Relaxed surfaces of BeSiAl2P4 (I-42m)

Miller indices refer to the conventional cell with roughly a = 5.3 Å, c = 10.6 Å. A slab's termination, or an adsorbate's site, needn't be the most stable one. Unless it was free, the lattice is the bulk crystal's, which may come from another functional.

A (102) slab (10 Al, 5 Be, 20 P and 5 Si atoms), relaxed in r2SCAN:
40
Lattice="5.2938 0 0 0 15.0104 0 0 0 21.585" pbc="T T F"
P 1.401 11.165 6.787
P 1.205 0.076 6.925
P 1.387 3.649 6.867
P 1.217 7.592 6.944
Be 2.369 9.378 7.428
Al 2.369 13.119 7.417
Si 2.368 1.788 7.536
Al 2.377 5.684 7.471
Al 0.162 11.258 8.75
P 4.048 9.347 8.794
P 4.102 1.761 8.904
Al 0.082 3.743 8.87
Si 0.094 7.526 8.863
Be 0.106 14.986 8.935
P 4.063 5.683 9.026
P 4.115 13.22 8.952
P 1.401 7.454 10.75
Al 2.724 9.414 10.732
P 1.401 3.822 10.835
Be 2.701 5.638 10.792
P 1.373 11.338 10.829
Si 2.768 13.143 10.792
P 1.373 14.949 10.756
Al 2.724 1.862 10.853
P 4.063 5.593 12.559
Be 0.106 11.301 12.65
P 4.115 13.067 12.633
Si 0.094 3.75 12.722
Al 0.082 7.533 12.715
P 4.102 9.516 12.68
Al 0.162 0.018 12.835
P 4.048 1.929 12.791
Si 2.368 9.488 14.049
Al 2.377 5.592 14.114
Be 2.369 1.898 14.157
Al 2.369 13.168 14.168
P 1.217 3.684 14.641
P 1.387 7.628 14.718
P 1.205 11.201 14.66
P 1.401 0.112 14.798

A (102) slab with H added as an adsorbate (20 Al, 10 Be, 1 H, 40 P and 10 Si atoms), relaxed in r2SCAN with the first 48 atoms held:
81
Lattice="10.5876 0 0 0 15.0104 0 0 0 21.585" pbc="T T F"
P 1.401 11.165 5.537
P 6.695 11.165 5.537
P 1.387 3.649 5.617
P 6.681 3.649 5.617
P 1.205 0.076 5.675
P 6.499 0.076 5.675
P 1.217 7.592 5.694
P 6.511 7.592 5.694
Al 2.377 5.684 6.221
Al 7.671 5.684 6.221
Be 2.369 9.378 6.178
Be 7.663 9.378 6.178
Al 2.369 13.119 6.167
Al 7.663 13.119 6.167
Si 2.368 1.788 6.286
Si 7.662 1.788 6.286
P 4.048 9.347 7.544
P 9.341 9.347 7.544
Al 0.162 11.258 7.5
Al 5.456 11.258 7.5
Al 0.082 3.743 7.62
Al 5.376 3.743 7.62
Si 0.094 7.526 7.613
Si 5.388 7.526 7.613
P 4.102 1.761 7.654
P 9.395 1.761 7.654
P 4.115 13.22 7.702
P 9.409 13.22 7.702
Be 0.106 14.986 7.685
Be 5.4 14.986 7.685
P 4.063 5.683 7.776
P 9.357 5.683 7.776
Be 2.701 5.638 9.542
Be 7.995 5.638 9.542
P 1.401 7.454 9.5
P 6.695 7.454 9.5
Al 2.724 9.414 9.482
Al 8.018 9.414 9.482
Si 2.768 13.143 9.542
Si 8.062 13.143 9.542
P 1.373 14.949 9.506
P 6.666 14.949 9.506
Al 2.724 1.862 9.603
Al 8.018 1.862 9.603
P 1.401 3.822 9.585
P 6.695 3.822 9.585
P 1.373 11.338 9.579
P 6.666 11.338 9.579
P 4.06 5.608 11.304
P 9.356 5.599 11.315
P 4.094 9.512 11.419
P 9.393 9.506 11.423
Be 0.129 11.285 11.425
Be 5.429 11.291 11.427
P 9.389 13.037 11.4
P 4.126 13.073 11.371
Al 0.067 0.009 11.463
P 4.069 1.943 11.521
Si 0.095 3.762 11.468
Si 5.398 3.78 11.47
Al 0.107 7.535 11.482
Al 5.399 7.543 11.48
Al 5.475 0.026 11.59
P 9.325 1.944 11.564
Si 2.328 9.434 12.748
Si 7.617 9.473 12.747
Be 7.628 1.906 12.911
Be 2.44 2.054 12.884
Al 2.382 5.607 12.866
Al 7.659 5.605 12.862
Al 2.414 12.963 12.902
Al 7.614 13.149 12.911
P 1.597 0.106 13.319
P 1.208 3.701 13.413
P 6.499 3.692 13.398
P 6.484 11.2 13.429
P 1.38 7.596 13.508
P 6.677 7.617 13.494
P 1.171 11.147 13.464
P 6.687 0.113 13.565
H 0.679 0.099 14.393

A (102) slab with H added as an adsorbate (20 Al, 10 Be, 1 H, 40 P and 10 Si atoms, net moment 1 μB), relaxed in r2SCAN with the first 48 atoms held:
81
Lattice="10.5876 0 0 0 15.0104 0 0 0 21.585" pbc="T T F"
P 1.401 11.165 5.537
P 6.695 11.165 5.537
P 1.387 3.649 5.617
P 6.681 3.649 5.617
P 1.205 0.076 5.675
P 6.499 0.076 5.675
P 1.217 7.592 5.694
P 6.511 7.592 5.694
Al 2.377 5.684 6.221
Al 7.671 5.684 6.221
Be 2.369 9.378 6.178
Be 7.663 9.378 6.178
Al 2.369 13.119 6.167
Al 7.663 13.119 6.167
Si 2.368 1.788 6.286
Si 7.662 1.788 6.286
P 4.048 9.347 7.544
P 9.341 9.347 7.544
Al 0.162 11.258 7.5
Al 5.456 11.258 7.5
Al 0.082 3.743 7.62
Al 5.376 3.743 7.62
Si 0.094 7.526 7.613
Si 5.388 7.526 7.613
P 4.102 1.761 7.654
P 9.395 1.761 7.654
P 4.115 13.22 7.702
P 9.409 13.22 7.702
Be 0.106 14.986 7.685
Be 5.4 14.986 7.685
P 4.063 5.683 7.776
P 9.357 5.683 7.776
Be 2.701 5.638 9.542
Be 7.995 5.638 9.542
P 1.401 7.454 9.5
P 6.695 7.454 9.5
Al 2.724 9.414 9.482
Al 8.018 9.414 9.482
Si 2.768 13.143 9.542
Si 8.062 13.143 9.542
P 1.373 14.949 9.506
P 6.666 14.949 9.506
Al 2.724 1.862 9.603
Al 8.018 1.862 9.603
P 1.401 3.822 9.585
P 6.695 3.822 9.585
P 1.373 11.338 9.579
P 6.666 11.338 9.579
P 4.049 5.6 11.325
P 9.361 5.605 11.302
Be 0.058 11.306 11.346
P 4.091 9.504 11.393
P 9.402 9.499 11.441
Be 5.403 11.264 11.413
P 4.132 13.068 11.375
P 9.396 13.078 11.386
P 4.044 1.934 11.543
P 9.339 1.933 11.543
Si 0.09 3.759 11.47
Si 5.381 3.763 11.472
Al 0.127 7.526 11.494
Al 5.372 7.546 11.453
Al 0.156 0.024 11.579
Al 5.462 0.032 11.576
Si 7.658 9.478 12.799
Be 2.364 1.924 12.907
Be 7.657 1.902 12.906
Al 2.372 5.594 12.909
Al 7.676 5.594 12.856
Al 7.637 13.169 12.908
Al 2.454 13.315 12.945
P 1.396 11.21 13.112
Si 2.715 9.35 13.155
P 1.204 3.681 13.394
P 6.511 3.688 13.388
P 6.503 11.196 13.422
P 6.683 0.115 13.55
P 1.374 7.591 13.512
P 6.676 7.623 13.467
P 1.365 0.16 13.583
H 0.653 11.127 14.312

A (102) slab with H added as an adsorbate (20 Al, 10 Be, 1 H, 40 P and 10 Si atoms, net moment 1 μB), relaxed in r2SCAN with the first 48 atoms held:
81
Lattice="10.5876 0 0 0 15.0104 0 0 0 21.585" pbc="T T F"
P 1.401 11.165 5.537
P 6.695 11.165 5.537
P 1.387 3.649 5.617
P 6.681 3.649 5.617
P 1.205 0.076 5.675
P 6.499 0.076 5.675
P 1.217 7.592 5.694
P 6.511 7.592 5.694
Al 2.377 5.684 6.221
Al 7.671 5.684 6.221
Be 2.369 9.378 6.178
Be 7.663 9.378 6.178
Al 2.369 13.119 6.167
Al 7.663 13.119 6.167
Si 2.368 1.788 6.286
Si 7.662 1.788 6.286
P 4.048 9.347 7.544
P 9.341 9.347 7.544
Al 0.162 11.258 7.5
Al 5.456 11.258 7.5
Al 0.082 3.743 7.62
Al 5.376 3.743 7.62
Si 0.094 7.526 7.613
Si 5.388 7.526 7.613
P 4.102 1.761 7.654
P 9.395 1.761 7.654
P 4.115 13.22 7.702
P 9.409 13.22 7.702
Be 0.106 14.986 7.685
Be 5.4 14.986 7.685
P 4.063 5.683 7.776
P 9.357 5.683 7.776
Be 2.701 5.638 9.542
Be 7.995 5.638 9.542
P 1.401 7.454 9.5
P 6.695 7.454 9.5
Al 2.724 9.414 9.482
Al 8.018 9.414 9.482
Si 2.768 13.143 9.542
Si 8.062 13.143 9.542
P 1.373 14.949 9.506
P 6.666 14.949 9.506
Al 2.724 1.862 9.603
Al 8.018 1.862 9.603
P 1.401 3.822 9.585
P 6.695 3.822 9.585
P 1.373 11.338 9.579
P 6.666 11.338 9.579
P 4.051 5.609 11.323
P 9.362 5.604 11.302
P 4.043 9.509 11.416
P 9.412 9.509 11.428
Be 5.388 11.237 11.408
Be 0.145 11.296 11.444
P 9.395 13.041 11.39
P 4.122 13.065 11.382
Al 0.08 0.008 11.488
P 4.076 1.944 11.518
Si 0.093 3.765 11.468
Si 5.394 3.79 11.471
Al 0.128 7.531 11.502
Al 5.355 7.578 11.455
Al 5.466 0.015 11.591
P 9.33 1.943 11.56
Si 7.68 9.478 12.793
Be 7.64 1.907 12.912
Be 2.432 2.061 12.879
Al 2.382 5.633 12.918
Al 7.677 5.611 12.858
Al 2.398 12.925 12.942
Al 7.639 13.145 12.916
P 1.668 0.098 13.241
Si 2.635 9.453 13.209
P 1.206 3.705 13.404
P 6.512 3.699 13.39
P 1.139 11.128 13.42
P 6.498 11.183 13.411
P 1.364 7.599 13.499
P 6.677 7.632 13.462
P 6.697 0.107 13.555
H 3.542 9.495 14.384

A (102) slab (20 Al, 10 Be, 40 P and 10 Si atoms), relaxed in HSE06+D4 with the first 48 atoms held:
80
Lattice="10.5876 0 0 0 15.0104 0 0 0 21.585" pbc="T T F"
P 1.401 11.165 5.537
P 6.695 11.165 5.537
P 1.387 3.649 5.617
P 6.681 3.649 5.617
P 1.205 0.076 5.675
P 6.499 0.076 5.675
P 1.217 7.592 5.694
P 6.511 7.592 5.694
Al 2.377 5.684 6.221
Al 7.671 5.684 6.221
Be 2.369 9.378 6.178
Be 7.663 9.378 6.178
Al 2.369 13.119 6.167
Al 7.663 13.119 6.167
Si 2.368 1.788 6.286
Si 7.662 1.788 6.286
P 4.048 9.347 7.544
P 9.341 9.347 7.544
Al 0.162 11.258 7.5
Al 5.456 11.258 7.5
Al 0.082 3.743 7.62
Al 5.376 3.743 7.62
Si 0.094 7.526 7.613
Si 5.388 7.526 7.613
P 4.102 1.761 7.654
P 9.395 1.761 7.654
P 4.115 13.22 7.702
P 9.409 13.22 7.702
Be 0.106 14.986 7.685
Be 5.4 14.986 7.685
P 4.063 5.683 7.776
P 9.357 5.683 7.776
Be 2.701 5.638 9.542
Be 7.995 5.638 9.542
P 1.401 7.454 9.5
P 6.695 7.454 9.5
Al 2.724 9.414 9.482
Al 8.018 9.414 9.482
Si 2.768 13.143 9.542
Si 8.062 13.143 9.542
P 1.373 14.949 9.506
P 6.666 14.949 9.506
Al 2.724 1.862 9.603
Al 8.018 1.862 9.603
P 1.401 3.822 9.585
P 6.695 3.822 9.585
P 1.373 11.338 9.579
P 6.666 11.338 9.579
P 4.07 5.594 11.265
P 9.364 5.594 11.265
Si 0.085 3.751 11.436
Si 5.379 3.751 11.436
Al 0.069 7.535 11.432
Al 5.363 7.535 11.432
P 4.119 9.525 11.398
P 9.413 9.525 11.398
Be 0.106 11.305 11.367
Be 5.4 11.305 11.367
P 4.128 13.064 11.354
P 9.422 13.064 11.354
P 4.051 1.933 11.52
P 9.344 1.933 11.52
Al 0.154 0.022 11.557
Al 5.448 0.022 11.557
Si 2.368 9.494 12.725
Si 7.661 9.494 12.725
Al 2.372 5.598 12.791
Al 7.665 5.598 12.791
Be 2.361 1.907 12.854
Be 7.655 1.907 12.854
Al 2.363 13.172 12.852
Al 7.657 13.172 12.852
P 1.219 3.694 13.336
P 6.513 3.694 13.336
P 1.203 11.203 13.338
P 6.497 11.203 13.338
P 1.398 7.635 13.407
P 6.692 7.635 13.407
P 1.414 0.117 13.496
P 6.708 0.117 13.496

A (102) slab with H added as an adsorbate (20 Al, 10 Be, 1 H, 40 P and 10 Si atoms), relaxed in HSE06+D4 with the first 48 atoms held:
81
Lattice="10.5876 0 0 0 15.0104 0 0 0 21.585" pbc="T T F"
P 1.401 11.165 5.537
P 6.695 11.165 5.537
P 1.387 3.649 5.617
P 6.681 3.649 5.617
P 1.205 0.076 5.675
P 6.499 0.076 5.675
P 1.217 7.592 5.694
P 6.511 7.592 5.694
Al 2.377 5.684 6.221
Al 7.671 5.684 6.221
Be 2.369 9.378 6.178
Be 7.663 9.378 6.178
Al 2.369 13.119 6.167
Al 7.663 13.119 6.167
Si 2.368 1.788 6.286
Si 7.662 1.788 6.286
P 4.048 9.347 7.544
P 9.341 9.347 7.544
Al 0.162 11.258 7.5
Al 5.456 11.258 7.5
Al 0.082 3.743 7.62
Al 5.376 3.743 7.62
Si 0.094 7.526 7.613
Si 5.388 7.526 7.613
P 4.102 1.761 7.654
P 9.395 1.761 7.654
P 4.115 13.22 7.702
P 9.409 13.22 7.702
Be 0.106 14.986 7.685
Be 5.4 14.986 7.685
P 4.063 5.683 7.776
P 9.357 5.683 7.776
Be 2.701 5.638 9.542
Be 7.995 5.638 9.542
P 1.401 7.454 9.5
P 6.695 7.454 9.5
Al 2.724 9.414 9.482
Al 8.018 9.414 9.482
Si 2.768 13.143 9.542
Si 8.062 13.143 9.542
P 1.373 14.949 9.506
P 6.666 14.949 9.506
Al 2.724 1.862 9.603
Al 8.018 1.862 9.603
P 1.401 3.822 9.585
P 6.695 3.822 9.585
P 1.373 11.338 9.579
P 6.666 11.338 9.579
P 4.067 5.605 11.264
P 9.362 5.594 11.274
P 4.144 13.074 11.34
Al 0.057 0.017 11.435
Si 0.093 3.76 11.436
Si 5.394 3.778 11.437
Al 0.084 7.531 11.439
Al 5.378 7.541 11.439
P 4.112 9.525 11.392
P 9.411 9.517 11.394
Be 0.125 11.288 11.384
Be 5.425 11.298 11.386
P 9.406 13.035 11.372
P 4.072 1.948 11.5
P 9.327 1.95 11.543
Al 5.472 0.036 11.56
Si 2.34 9.451 12.698
Si 7.629 9.487 12.695
Be 2.429 2.057 12.831
Al 2.367 5.612 12.785
Al 7.645 5.61 12.783
Al 2.407 12.964 12.829
Al 7.609 13.149 12.841
Be 7.619 1.916 12.856
P 1.608 0.107 13.259
P 6.503 3.7 13.35
P 1.213 3.709 13.365
P 1.389 7.612 13.437
P 6.687 7.631 13.426
P 1.168 11.148 13.405
P 6.483 11.2 13.369
P 6.707 0.115 13.511
H 0.703 0.089 14.344
